Relaxed structures from a DFT study of interstitial Na at the antiphase boundary on (110) in GaP (F-43m); after sliding sideways from the ideal structure

They can include metastable forms, forms that only their symmetry keeps from distorting, and reference structures, such as a clean host or a free molecule. Many lattices were held, and may come from another functional. Learned potentials proposed many of the starting structures, and made any amorphous part.

A periodic cell with the fault and a point defect at one site (108 Ga, 1 Na and 108 P atoms, charge +1), relaxed in r2SCAN:
217
Lattice="0 10.9329 0 -11.5961 0 0 0 0 34.8195" pbc="T T T"
Ga -9.657 2.947 0.916
Ga -5.796 2.944 0.932
Ga -1.934 2.947 0.916
P -11.594 4.309 0.91
P -7.727 4.309 0.919
P -3.864 4.309 0.919
Ga -9.657 8.42 0.928
Ga -5.796 8.411 0.926
Ga -1.935 8.42 0.928
P -11.594 9.779 0.922
P -7.724 9.778 0.918
P -3.868 9.778 0.918
Ga -11.594 0.206 2.84
Ga -7.714 0.2 2.838
Ga -3.876 0.2 2.838
Ga -11.594 5.726 2.78
Ga -7.722 5.681 2.827
Ga -3.869 5.681 2.827
P -9.652 1.563 2.856
P -5.795 1.58 2.886
P -1.938 1.563 2.857
P -5.796 7.045 2.875
P -9.648 7.055 2.88
P -1.942 7.055 2.88
Ga -9.582 2.958 4.745
Ga -2.008 2.958 4.745
P -11.593 4.373 4.71
Ga -5.795 2.954 4.818
P -7.703 4.345 4.77
P -3.887 4.345 4.77
Ga -9.651 8.424 4.82
Ga -5.795 8.401 4.819
Ga -1.938 8.424 4.821
P -11.593 9.77 4.759
P -7.716 9.775 4.765
P -3.874 9.775 4.765
Na -11.594 2.863 6.697
Ga -7.641 0.015 6.804
Ga -3.949 0.015 6.804
P -9.559 1.43 6.758
P -2.032 1.429 6.758
P -5.795 1.52 6.756
Ga -11.592 5.64 6.805
Ga -7.723 5.55 6.806
Ga -3.865 5.551 6.806
P -9.64 6.996 6.762
P -5.794 6.971 6.763
P -1.948 6.996 6.763
Ga -11.593 10.927 6.798
P -9.638 2.584 8.702
P -5.794 2.588 8.692
P -1.95 2.584 8.702
Ga -7.717 4.014 8.657
Ga -3.871 4.014 8.657
P -5.795 8.027 8.707
P -9.651 8.06 8.701
P -1.938 8.06 8.701
Ga -11.592 9.457 8.689
Ga -7.707 9.458 8.683
Ga -3.882 9.458 8.683
Ga -11.591 4.159 8.825
Ga -9.657 1.139 10.633
Ga -5.794 1.146 10.625
Ga -1.932 1.139 10.632
Ga -9.624 6.636 10.644
Ga -5.794 6.594 10.635
Ga -1.964 6.636 10.645
P -7.727 5.238 10.674
P -3.862 5.238 10.675
P -11.592 10.719 10.674
P -7.723 10.717 10.674
P -3.865 10.717 10.674
P -11.592 5.323 10.79
P -9.657 2.523 12.561
P -5.794 2.526 12.556
P -1.932 2.523 12.561
Ga -7.726 3.89 12.606
Ga -3.862 3.89 12.606
P -9.652 8.009 12.569
P -5.794 7.992 12.555
P -1.937 8.009 12.57
Ga -11.593 9.364 12.604
Ga -7.719 9.368 12.608
Ga -3.87 9.368 12.608
Ga -11.592 3.873 12.652
Ga -9.659 1.157 14.512
Ga -5.795 1.165 14.51
Ga -1.93 1.157 14.513
P -11.593 5.267 14.539
P -7.726 5.262 14.517
P -3.863 5.262 14.517
Ga -9.656 6.628 14.512
Ga -5.795 6.627 14.506
Ga -1.933 6.628 14.512
P -11.592 10.729 14.519
P -7.723 10.732 14.522
P -3.866 10.732 14.522
P -9.66 2.528 16.442
P -5.795 2.531 16.442
P -1.93 2.529 16.442
Ga -7.728 3.895 16.447
Ga -3.862 3.895 16.447
P -9.659 7.995 16.443
P -5.795 7.993 16.44
P -1.93 7.996 16.443
Ga -11.593 9.359 16.446
Ga -7.726 9.36 16.447
Ga -3.864 9.36 16.447
Ga -11.593 3.893 16.46
Ga -9.66 1.16 18.385
Ga -5.795 1.161 18.384
Ga -1.93 1.16 18.385
P -11.593 5.265 18.371
P -7.728 5.264 18.363
P -3.862 5.264 18.363
Ga -9.66 6.628 18.386
Ga -5.795 6.627 18.384
Ga -1.93 6.628 18.386
P -11.593 10.73 18.362
P -7.727 10.73 18.363
P -3.863 10.73 18.363
P -9.66 2.529 20.322
P -5.795 2.529 20.322
P -1.93 2.529 20.322
Ga -11.593 3.892 20.289
Ga -7.728 3.893 20.284
Ga -3.862 3.893 20.284
P -9.66 7.996 20.323
P -5.795 7.995 20.321
P -1.93 7.996 20.323
Ga -11.593 9.36 20.284
Ga -7.727 9.36 20.284
Ga -3.863 9.36 20.284
P -11.593 5.253 22.203
P -7.728 5.253 22.2
P -3.862 5.253 22.2
P -11.593 10.72 22.2
P -7.727 10.719 22.2
P -3.863 10.719 22.2
Ga -9.66 1.143 22.256
Ga -5.795 1.144 22.256
Ga -1.93 1.143 22.256
Ga -9.66 6.61 22.256
Ga -5.795 6.61 22.255
Ga -1.93 6.61 22.256
P -9.661 2.598 24.168
P -5.795 2.598 24.169
P -1.93 2.598 24.168
Ga -11.593 4.013 24.21
Ga -7.728 4.014 24.208
Ga -3.862 4.014 24.209
P -9.661 8.065 24.169
P -5.795 8.064 24.168
P -1.93 8.065 24.169
Ga -11.593 9.48 24.209
Ga -7.728 9.48 24.209
Ga -3.863 9.48 24.209
Ga -11.594 0.095 26.049
Ga -7.728 0.095 26.049
Ga -3.863 0.095 26.049
Ga -11.594 5.561 26.049
Ga -7.728 5.561 26.049
Ga -3.863 5.561 26.049
P -9.661 1.51 26.09
P -5.796 1.511 26.091
P -1.93 1.51 26.09
P -9.661 6.977 26.091
P -5.796 6.977 26.09
P -1.93 6.977 26.091
Ga -9.662 2.965 28
Ga -5.796 2.965 28.002
Ga -1.931 2.965 28
Ga -9.661 8.432 28.002
Ga -5.796 8.432 28.001
Ga -1.931 8.432 28.002
P -11.594 4.322 28.059
P -7.729 4.322 28.059
P -3.864 4.322 28.059
P -11.594 9.789 28.059
P -7.729 9.789 28.059
P -3.864 9.789 28.059
P -9.662 1.579 29.936
P -5.797 1.58 29.939
P -1.931 1.579 29.936
P -9.662 7.047 29.938
P -5.797 7.047 29.937
P -1.931 7.047 29.938
Ga -11.595 0.215 29.974
Ga -7.729 0.216 29.974
Ga -3.864 0.216 29.974
Ga -11.595 5.684 29.971
Ga -7.729 5.683 29.973
Ga -3.864 5.683 29.973
Ga -9.662 2.949 31.868
Ga -1.931 2.949 31.868
Ga -5.796 2.95 31.874
P -11.594 4.312 31.892
P -7.729 4.312 31.896
P -3.863 4.312 31.896
Ga -9.661 8.415 31.874
Ga -5.796 8.415 31.873
Ga -1.932 8.415 31.874
P -11.594 9.777 31.897
P -7.729 9.778 31.897
P -3.864 9.778 31.897
Ga -11.594 0.214 33.811
Ga -7.726 0.216 33.81
Ga -3.865 0.216 33.81
P -9.661 1.579 33.81
P -5.796 1.582 33.818
P -1.93 1.579 33.81
Ga -11.594 5.683 33.804
Ga -7.729 5.681 33.811
Ga -3.863 5.681 33.811
P -9.661 7.047 33.819
P -5.796 7.044 33.816
P -1.931 7.047 33.819

A periodic cell with the fault and a point defect at one site (108 Ga, 1 Na and 108 P atoms, charge +1), relaxed in r2SCAN:
217
Lattice="0 10.9329 0 -11.5961 0 0 0 0 34.8195" pbc="T T T"
Ga -9.664 2.949 0.927
Ga -5.8 2.939 0.93
Ga -1.936 2.949 0.927
P -7.728 4.306 0.918
P -3.872 4.306 0.918
P -0.002 4.31 0.92
Ga -9.661 8.411 0.928
Ga -5.8 8.411 0.935
Ga -1.939 8.411 0.928
P -7.732 9.777 0.923
P -3.868 9.777 0.923
P -0.002 9.771 0.898
Ga -7.731 0.215 2.835
Ga -3.867 0.215 2.834
Ga -0.001 0.233 2.783
Ga -7.723 5.669 2.832
Ga -3.876 5.669 2.832
Ga -0.001 5.674 2.836
P -9.662 1.583 2.877
P -5.799 1.579 2.885
P -1.937 1.583 2.878
P -9.656 7.028 2.869
P -5.8 7.046 2.886
P -1.943 7.028 2.869
P -0.001 9.71 4.639
Ga -9.661 2.967 4.805
Ga -5.799 2.959 4.816
Ga -1.937 2.967 4.805
P -7.727 4.322 4.766
P -3.871 4.322 4.766
P -0.001 4.319 4.766
Ga -9.628 8.4 4.794
Ga -5.799 8.444 4.805
Ga -1.97 8.4 4.794
P -7.731 9.8 4.766
P -3.867 9.799 4.766
Ga 0 10.872 6.602
P -9.641 1.52 6.732
P -5.798 1.518 6.749
P -1.956 1.521 6.733
P -9.654 6.978 6.738
P -5.798 7.012 6.734
P -1.942 6.978 6.738
Ga -7.721 0.092 6.783
Ga -3.876 0.092 6.783
Ga -7.711 5.58 6.757
Ga -3.886 5.58 6.757
Ga 0 5.581 6.751
Ga -7.645 4.091 8.636
Ga -3.952 4.091 8.636
Ga -0.001 4.113 8.642
Ga 0.001 9.396 8.628
Ga -7.727 9.489 8.635
Ga -3.869 9.489 8.635
Na -0.001 1.238 8.712
P -5.798 2.587 8.684
P -9.563 2.677 8.678
P -2.034 2.676 8.678
P -9.643 8.042 8.676
P -1.952 8.042 8.676
P -5.798 8.069 8.677
Ga -5.797 1.153 10.622
Ga -9.653 6.616 10.619
Ga -5.797 6.639 10.622
Ga -1.941 6.616 10.62
Ga -9.588 1.152 10.688
Ga -2.008 1.151 10.688
P -7.719 5.265 10.675
P -3.876 5.265 10.675
P 0.001 5.27 10.681
P -7.707 10.697 10.668
P -3.888 10.697 10.668
P 0 10.672 10.72
P -9.654 2.545 12.58
P -5.797 2.528 12.554
P -1.94 2.545 12.58
Ga -7.716 3.906 12.602
Ga -3.877 3.906 12.602
Ga 0.001 3.901 12.599
P -9.651 7.988 12.558
P -5.797 7.997 12.564
P -1.943 7.988 12.558
Ga -7.724 9.361 12.611
Ga -3.87 9.361 12.612
Ga -11.595 9.319 12.654
Ga -9.659 1.161 14.522
Ga -5.797 1.164 14.508
Ga -1.936 1.161 14.522
P -7.726 5.263 14.521
P -3.869 5.263 14.521
P 0.001 5.262 14.517
Ga -9.659 6.622 14.51
Ga -5.797 6.63 14.513
Ga -1.936 6.622 14.511
P -7.729 10.732 14.52
P -3.866 10.732 14.52
P 0.001 10.733 14.527
P -9.663 2.53 16.448
P -5.797 2.527 16.442
P -1.932 2.53 16.448
Ga -7.728 3.893 16.448
Ga -3.866 3.893 16.448
Ga 0.001 3.895 16.447
P -9.662 7.994 16.44
P -5.797 7.997 16.443
P -1.932 7.994 16.44
Ga -7.73 9.361 16.448
Ga -3.864 9.361 16.448
Ga -11.595 9.358 16.453
Ga -9.662 1.16 18.39
Ga -5.797 1.159 18.386
Ga -1.932 1.159 18.391
P -11.595 5.264 18.362
P -7.729 5.263 18.362
P -3.864 5.263 18.362
Ga -9.662 6.626 18.385
Ga -5.797 6.627 18.387
Ga -1.932 6.626 18.385
P -11.595 10.729 18.366
P -7.73 10.729 18.363
P -3.864 10.729 18.363
P -9.663 2.529 20.324
P -5.797 2.528 20.321
P -1.932 2.529 20.324
Ga -7.729 3.893 20.286
Ga -3.865 3.893 20.286
Ga 0.001 3.893 20.286
P -9.662 7.994 20.321
P -5.797 7.995 20.322
P -1.932 7.994 20.321
Ga -7.73 9.359 20.286
Ga -3.865 9.358 20.286
Ga 0.001 9.357 20.287
P -7.73 5.252 22.201
P -3.866 5.252 22.201
P 0 5.252 22.2
P -7.731 10.719 22.201
P -3.865 10.719 22.201
P 0 10.719 22.2
Ga -9.663 1.143 22.259
Ga -5.798 1.142 22.258
Ga -1.933 1.142 22.259
Ga -9.663 6.609 22.258
Ga -5.798 6.609 22.258
Ga -1.933 6.609 22.257
P -9.664 2.597 24.17
P -5.799 2.597 24.169
P -1.933 2.597 24.17
Ga -7.731 4.012 24.211
Ga -3.866 4.013 24.21
Ga -0.001 4.013 24.21
P -9.664 8.063 24.169
P -5.799 8.064 24.17
P -1.934 8.063 24.169
Ga -7.732 9.479 24.211
Ga -3.866 9.479 24.211
Ga -0.001 9.479 24.21
Ga -0.001 0.094 26.049
Ga -7.732 0.093 26.051
Ga -3.866 0.093 26.051
P -9.665 1.509 26.091
P -5.799 1.508 26.091
P -1.934 1.509 26.091
Ga -7.731 5.56 26.051
Ga -3.867 5.56 26.051
Ga -0.001 5.56 26.051
P -9.664 6.975 26.091
P -5.799 6.976 26.092
P -1.934 6.975 26.091
Ga -9.665 2.964 28.004
Ga -5.8 2.963 28.005
Ga -1.934 2.963 28.004
Ga -9.665 8.43 28.004
Ga -5.8 8.43 28.005
Ga -1.935 8.429 28.004
P -7.732 4.32 28.06
P -3.867 4.32 28.06
P -0.002 4.32 28.06
P -7.732 9.787 28.06
P -3.867 9.787 28.06
P -0.002 9.786 28.057
P -9.665 1.578 29.938
P -5.8 1.578 29.939
P -1.935 1.578 29.938
P -9.665 7.043 29.938
P -5.8 7.045 29.939
P -1.935 7.043 29.938
Ga -7.733 0.214 29.976
Ga -3.867 0.214 29.976
Ga -0.002 0.215 29.97
Ga -7.732 5.68 29.976
Ga -3.868 5.68 29.975
Ga -0.002 5.68 29.976
Ga -9.665 2.948 31.875
Ga -5.8 2.946 31.876
Ga -1.935 2.948 31.875
P -7.732 4.31 31.898
P -3.868 4.31 31.897
P -0.002 4.31 31.898
Ga -9.665 8.413 31.873
Ga -5.8 8.414 31.876
Ga -1.936 8.412 31.873
P -7.733 9.776 31.898
P -3.868 9.776 31.898
P -0.003 9.774 31.888
Ga -7.734 0.211 33.814
Ga -3.867 0.211 33.814
Ga -0.002 0.213 33.798
P -9.666 1.578 33.817
P -5.8 1.575 33.818
P -1.935 1.578 33.817
Ga -7.731 5.679 33.813
Ga -3.87 5.679 33.813
Ga -0.002 5.681 33.814
P -9.664 7.044 33.816
P -5.8 7.046 33.82
P -1.936 7.044 33.816
